Relaxed structures from a DFT study of the aqueous equilibrium [Ni(C3H4N2)(H2O)5]²⁺ + C3H4N2 ⇌ [Ni(C3H4N2)2(H2O)4]²⁺ + H2O; ligand, in any protonation state: imidazole

They can include metastable forms and fragments. Learned potentials proposed many of the starting structures.

A dissolved species (6 C, 16 H, 4 N, 1 Ni and 4 O atoms, charge +2, triplet), relaxed in B3LYP-D4 in a continuum of water:
31
pbc="F F F"
Ni 0.694 -0.068 0.775
C -0.159 3.005 -2.018
C 0.698 2.149 -1.373
N -0.015 1.414 -0.446
C -1.277 1.814 -0.527
N -1.399 2.774 -1.467
H -0.001 3.741 -2.802
H 1.768 2.014 -1.512
H -2.109 1.435 0.062
C -1.799 -2.64 -1.472
C -0.949 -1.572 -1.331
N -0.553 -1.483 -0.011
C -1.151 -2.475 0.637
N -1.912 -3.192 -0.215
H -2.321 -3.048 -2.333
H -0.601 -0.868 -2.082
H -1.057 -2.697 1.698
O 1.53 -1.501 2.127
O 2.015 1.332 1.698
O 2.252 -0.625 -0.563
O -0.678 0.365 2.343
H -2.266 3.245 -1.72
H -2.472 -4.005 0.035
H 1.698 -1.151 3.016
H 2.387 -1.839 1.821
H 2.897 0.982 1.904
H 2.176 2.143 1.189
H 2.913 0.076 -0.688
H 1.936 -0.833 -1.458
H -0.643 1.295 2.622
H -1.603 0.212 2.092

A dissolved species (6 C, 16 H, 4 N, 1 Ni and 4 O atoms, charge +2, triplet), relaxed in B3LYP-D4 in a continuum of water:
31
pbc="F F F"
Ni -0.933 0.109 0.346
C 1.987 -2.908 -0.154
C 1.575 -1.646 0.194
N 0.209 -1.552 0.012
C -0.2 -2.731 -0.438
N 0.848 -3.573 -0.551
H 2.965 -3.382 -0.156
H 2.164 -0.807 0.556
H -1.223 -3.003 -0.688
C 2.014 3.006 -0.587
C 1.075 2.448 0.245
N 0.472 1.389 -0.406
C 1.033 1.305 -1.605
N 1.969 2.266 -1.747
H 2.695 3.844 -0.459
H 0.797 2.733 1.256
H 0.796 0.574 -2.374
O -2.502 -1.123 1.119
O -1.876 -0.079 -1.555
O -0.194 0.274 2.338
O -2.242 1.754 0.742
H 0.798 -4.537 -0.876
H 2.541 2.415 -2.576
H -2.304 -1.451 2.012
H -3.36 -0.676 1.2
H -2.521 0.631 -1.704
H -2.383 -0.902 -1.641
H -0.404 1.135 2.734
H 0.773 0.203 2.394
H -1.807 2.62 0.813
H -2.761 1.663 1.557

A dissolved species (6 C, 16 H, 4 N, 1 Ni and 4 O atoms, charge +2, triplet), relaxed in B3LYP-D4 in a continuum of water:
31
pbc="F F F"
Ni -0.432 0.878 0.097
C -2.498 -2.802 -0.314
C -2.263 -1.6 0.305
N -1.253 -0.939 -0.366
C -0.881 -1.722 -1.369
N -1.612 -2.856 -1.367
H -3.199 -3.605 -0.104
H -2.747 -1.172 1.179
H -0.102 -1.507 -2.096
C 3.706 -0.033 0.058
C 2.639 0.799 -0.175
N 1.477 0.155 0.204
C 1.83 -1.04 0.66
N 3.169 -1.185 0.587
H 4.774 0.09 -0.102
H 2.63 1.804 -0.588
H 1.158 -1.807 1.037
O -0.189 1.378 -1.96
O 0.206 2.865 0.578
O -2.363 1.778 -0.028
O -0.729 0.566 2.183
H -1.52 -3.619 -2.036
H 3.69 -2.012 0.875
H -0.872 1.998 -2.265
H 0.656 1.807 -2.171
H 0.833 2.893 1.319
H 0.667 3.301 -0.156
H -2.46 2.555 0.546
H -3.116 1.205 0.187
H 0.1 0.596 2.687
H -1.302 1.232 2.597

A dissolved species (6 C, 16 H, 4 N, 1 Ni and 4 O atoms, charge +2, triplet), relaxed in B3LYP-D4 in a continuum of water:
31
pbc="F F F"
Ni 0.56 0.648 -0.45
C 0.631 -2.005 2.838
C 0.412 -1.693 1.519
N 0.731 -0.365 1.314
C 1.134 0.12 2.481
N 1.085 -0.844 3.424
H 0.507 -2.928 3.399
H 0.049 -2.326 0.714
H 1.457 1.14 2.676
C -3.003 -1.153 -1.874
C -1.697 -0.758 -2.021
N -1.29 -0.112 -0.87
C -2.325 -0.117 -0.04
N -3.376 -0.738 -0.615
H -3.684 -1.681 -2.536
H -1.03 -0.895 -2.869
H -2.345 0.304 0.962
O 0.548 1.771 -2.27
O -0.315 2.329 0.53
O 2.448 1.586 -0.083
O 1.528 -0.944 -1.487
H 3.184 0.958 -0.002
H -0.125 1.504 -2.916
H 0.355 2.884 0.961
H 1.852 -0.682 -2.364
H -4.289 -0.872 -0.184
H -0.767 2.921 -0.093
H 2.309 -1.282 -1.02
H 1.388 1.745 -2.756
H 1.342 -0.727 4.403
H 2.725 2.213 -0.771

A dissolved species (6 C, 12 H, 4 N, 1 Ni and 2 O atoms, charge +2, singlet), relaxed in B3LYP-D4 in a continuum of water:
25
pbc="F F F"
Ni -0.702 -0.818 -0.708
C 2.905 1.033 -0.711
C 1.537 1.055 -0.651
N 1.08 -0.247 -0.758
C 2.144 -1.041 -0.873
N 3.258 -0.291 -0.847
H 3.643 1.829 -0.67
H 0.86 1.897 -0.542
H 2.132 -2.123 -0.972
C -1.79 1.794 2.185
C -1.878 1.287 0.914
N -1.008 0.216 0.819
C -0.404 0.076 1.996
N -0.861 1.016 2.84
H -2.297 2.623 2.669
H -2.491 1.61 0.077
H 0.347 -0.669 2.25
O -0.392 -1.926 -2.256
O -2.517 -1.477 -0.678
H 4.208 -0.654 -0.918
H -0.564 1.126 3.808
H 0.063 -1.497 -3.002
H -1.176 -2.365 -2.631
H -3.04 -1.231 0.105
H -3.056 -1.223 -1.448

A dissolved species (6 C, 12 H, 4 N, 1 Ni and 2 O atoms, charge +2, singlet), relaxed in B3LYP-D4 in a continuum of water:
25
pbc="F F F"
Ni -0.136 0.758 1.058
C 2.732 -1.947 0.135
C 1.797 -1.416 0.985
N 1.228 -0.317 0.365
C 1.796 -0.187 -0.831
N 2.711 -1.157 -0.993
H 3.396 -2.801 0.234
H 1.498 -1.738 1.979
H 1.564 0.572 -1.574
C -2.386 -0.888 -1.878
C -1.624 -0.977 -0.743
N -1.236 0.301 -0.384
C -1.742 1.146 -1.281
N -2.442 0.451 -2.193
H -2.883 -1.646 -2.476
H -1.329 -1.851 -0.169
H -1.616 2.226 -1.291
O 0.979 1.332 2.524
O -1.529 1.808 1.877
H 1.891 0.996 2.539
H -2.372 1.883 1.399
H 3.292 -1.28 -1.821
H -2.931 0.859 -2.989
H 0.612 1.159 3.409
H -1.27 2.716 2.117

A dissolved species (6 C, 12 H, 4 N, 1 Ni and 2 O atoms, charge +2, singlet), relaxed in B3LYP-D4 in a continuum of water:
25
pbc="F F F"
Ni -0.354 1.106 0.561
C 2.64 -1.471 1.432
C 1.514 -0.763 1.765
N 1.141 -0.01 0.666
C 2.011 -0.255 -0.31
N 2.929 -1.133 0.129
H 3.247 -2.171 1.999
H 0.955 -0.742 2.696
H 1.993 0.17 -1.311
C -1.807 -1.775 -1.892
C -1.232 -1.365 -0.719
N -1.098 0.011 -0.763
C -1.574 0.427 -1.936
N -2.008 -0.634 -2.636
H -2.088 -2.761 -2.254
H -0.911 -1.949 0.139
H -1.611 1.455 -2.289
O 0.408 2.296 1.875
O -1.876 2.283 0.439
H -0.153 2.487 2.649
H -1.949 2.985 1.11
H -2.419 -0.59 -3.568
H 3.712 -1.484 -0.421
H 1.275 2.037 2.231
H -2.746 1.847 0.409

A dissolved species (6 C, 12 H, 4 N, 1 Ni and 2 O atoms, charge +2, singlet), relaxed in B3LYP-D4 in a continuum of water:
25
pbc="F F F"
Ni -0.457 -1.153 0.347
C 1.816 -0.165 -2.854
C 0.727 -0.77 -2.283
N 0.792 -0.567 -0.915
C 1.887 0.145 -0.662
N 2.525 0.398 -1.817
H 2.14 -0.087 -3.888
H -0.083 -1.326 -2.747
H 2.223 0.483 0.315
C -0.912 2.433 2.166
C -0.593 1.1 2.179
N -0.764 0.606 0.897
C -1.169 1.611 0.125
N -1.269 2.725 0.869
H -0.913 3.184 2.951
H -0.26 0.472 3.001
H -1.384 1.558 -0.94
O -1.801 -1.825 1.556
O -0.12 -3 -0.096
H -2.295 -1.167 2.074
H -0.917 -3.536 -0.257
H 3.395 0.923 -1.901
H -1.567 3.635 0.52
H -1.487 -2.492 2.193
H 0.487 -3.187 -0.833

A dissolved species (6 C, 12 H, 4 N, 1 Ni and 2 O atoms, charge +2, singlet), relaxed in B3LYP-D4 in a continuum of water:
25
pbc="F F F"
Ni -0.397 -1.144 0.394
C 1.766 -0.132 -2.871
C 0.699 -0.743 -2.265
N 0.804 -0.536 -0.9
C 1.903 0.184 -0.682
N 2.503 0.438 -1.857
H 2.058 -0.056 -3.914
H -0.122 -1.305 -2.701
H 2.268 0.525 0.284
C -1.003 2.391 2.275
C -0.705 1.053 2.277
N -0.725 0.606 0.967
C -1.025 1.645 0.19
N -1.201 2.733 0.956
H -1.089 3.113 3.082
H -0.48 0.393 3.11
H -1.114 1.634 -0.894
O -1.606 -1.811 1.742
O -0.085 -2.985 -0.102
H -1.829 -2.755 1.663
H -0.814 -3.391 -0.606
H 3.368 0.966 -1.969
H -1.444 3.66 0.608
H -2.45 -1.337 1.838
H 0.72 -3.146 -0.625

A dissolved species (6 C, 12 H, 4 N, 1 Ni and 2 O atoms, charge +2, singlet), relaxed in B3LYP-D4 in a continuum of water:
25
pbc="F F F"
Ni 0.634 -1.113 0.165
C -1.914 -0.147 -2.827
C -0.746 -0.686 -2.356
N -0.741 -0.562 -0.977
C -1.873 0.039 -0.62
N -2.6 0.298 -1.719
H -2.307 -0.042 -3.835
H 0.077 -1.145 -2.897
H -2.175 0.294 0.393
C 0.928 2.818 1.096
C 0.914 1.788 0.193
N 0.752 0.605 0.892
C 0.663 0.908 2.186
N 0.766 2.24 2.335
H 1.037 3.891 0.966
H 1.008 1.81 -0.889
H 0.528 0.205 3.004
O 2.084 -1.761 1.265
O 0.548 -2.88 -0.604
H 1.802 -2.166 2.105
H 1.002 -3.573 -0.093
H -3.514 0.75 -1.723
H 0.729 2.733 3.226
H -0.344 -3.219 -0.795
H 2.74 -1.084 1.508

A dissolved species with 12 outer waters (6 C, 40 H, 4 N, 1 Ni and 16 O atoms, charge +2, triplet), relaxed in B3LYP-D4 in a continuum of water:
67
pbc="F F F"
Ni 0.481 -0.439 -0.355
C -1.965 -3.889 -0.693
C -1.48 -2.798 -0.011
N -0.552 -2.153 -0.802
C -0.475 -2.84 -1.935
N -1.314 -3.895 -1.906
H -2.697 -4.646 -0.425
H -1.737 -2.438 0.982
H 0.169 -2.604 -2.779
C 4.466 -1.621 -1.281
C 3.428 -0.722 -1.29
N 2.329 -1.297 -0.687
C 2.688 -2.518 -0.319
N 3.974 -2.749 -0.662
H 5.486 -1.562 -1.652
H 3.401 0.289 -1.686
H 2.058 -3.247 0.185
O 0.451 0.18 -2.39
O 1.433 1.407 0.192
O -1.375 0.466 0.091
O 0.683 -0.964 1.712
H -1.439 -4.589 -2.664
H 4.486 -3.611 -0.49
H -0.448 0.421 -2.719
H 0.971 1.007 -2.48
H 2.25 1.182 0.693
H 1.673 1.965 -0.586
H -1.485 1.443 0.18
H -2.137 0.147 -0.437
H 1.557 -0.604 1.981
H 0.034 -0.489 2.282
O 0.689 0.665 5.637
H 1.031 -0.222 5.826
H 0.038 0.54 4.904
O -1.604 -5.783 -4.02
H -1.418 -6.698 -3.755
H -2.493 -5.82 -4.408
O 2.368 2.192 4.128
H 1.841 1.655 4.776
H 2.977 2.732 4.653
O -1.049 3.448 -2.212
H -1.447 2.635 -2.589
H -1.297 3.423 -1.259
O -1.735 3.17 0.45
H -1.135 3.315 1.206
H -2.643 3.393 0.765
O -4.276 3.767 1.318
H -4.896 3.03 1.197
H -4.671 4.5 0.819
O -3.488 -0.51 -1.459
H -4.406 -0.307 -1.224
H -3.429 -1.48 -1.457
O -2.021 0.987 -3.227
H -2.653 0.446 -2.7
H -2.274 0.87 -4.155
O 0.317 2.755 2.311
H 0.713 2.312 1.523
H 1.046 2.782 2.968
O 3.064 0.451 2.135
H 3.97 0.112 2.179
H 2.957 1.072 2.897
O 1.545 2.718 -2.161
H 0.634 3.116 -2.223
H 2.154 3.319 -2.614
O -0.887 0.572 3.387
H -1.855 0.583 3.35
H -0.583 1.428 2.984
